Relaxed point defects in TcMo2Ge3Si3 (P212121)

Each is one defect in a periodic cell, named by the atoms that it adds and removes. Nearby atoms may have rearranged, and its site needn't be the most stable one. Unless it was free, the lattice is the bulk crystal's, which may come from another functional.

One interstitial H atom (Ge24HMo16Si24Tc8), relaxed in r2SCAN with the lattice free:
73
Lattice="6.2598 0.0004 8.4127 6.2348 -0.0008 -8.3937 6.247 10.1247 0.0102" pbc="T T T"
Mo 7.83 2.521 -7.685
Si 10.172 5.905 -6.654
Si 8.557 0.835 -5.927
Si 8.561 4.212 -5.91
Ge 6.661 2.503 -5.176
Ge 12.908 9.281 -5.207
Tc 4.626 0.83 -4.924
Mo 10.887 4.218 -4.911
Mo 10.898 7.587 -4.896
Mo 7.775 0.828 -3.47
Tc 7.749 4.215 -3.473
Mo 7.78 7.597 -3.479
Mo 14.021 7.588 -3.473
Ge 9.781 2.524 -3.193
Ge 9.788 5.893 -3.177
Ge 9.786 9.285 -3.19
Si 5.421 0.829 -2.471
Si 5.43 4.216 -2.459
Si 11.692 4.215 -2.477
Si 11.676 7.588 -2.437
Si 7.036 2.511 -1.752
Si 7.04 5.917 -1.725
Si 13.303 5.897 -1.707
Si 7.046 9.283 -1.725
Si 13.293 9.274 -1.716
Ge 2.695 0.831 -1.03
Ge 8.941 0.828 -1.013
Ge 8.863 4.222 -1.038
Ge 8.947 7.593 -0.997
Ge 15.198 7.591 -0.994
Mo 4.704 2.525 -0.705
Mo 10.941 2.547 -0.684
Mo 4.708 5.9 -0.713
Mo 10.945 5.874 -0.692
Tc 10.968 9.277 -0.713
Tc 17.218 9.282 -0.705
H 10.719 4.21 0.02
Mo 7.836 2.523 0.713
Tc 7.855 5.903 0.733
Tc 14.116 5.904 0.748
Mo 7.845 9.285 0.726
Mo 14.092 9.278 0.736
Ge 5.826 0.827 1
Ge 12.071 0.83 1.014
Ge 5.821 4.221 1.025
Ge 5.832 7.593 1.011
Ge 12.08 7.59 1.023
Ge 12.19 4.227 1.178
Si 10.188 9.277 1.739
Si 16.435 9.275 1.748
Si 3.941 2.52 1.754
Si 10.177 2.512 1.778
Si 10.171 5.915 1.761
Si 8.562 0.832 2.475
Si 8.56 4.214 2.478
Si 8.556 7.594 2.46
Si 14.814 7.592 2.471
Ge 6.669 2.528 3.196
Ge 6.676 5.892 3.207
Ge 12.93 5.915 3.249
Ge 12.921 9.285 3.194
Tc 4.644 0.834 3.477
Mo 10.907 4.222 3.492
Mo 10.907 7.591 3.508
Mo 7.78 0.837 4.928
Tc 7.775 4.216 4.934
Ge 9.794 2.525 5.221
Ge 9.8 5.897 5.237
Ge 9.799 9.286 5.213
Si 5.438 0.84 5.927
Si 11.684 7.599 5.97
Si 7.065 2.531 6.658
Ge 8.96 4.224 7.41
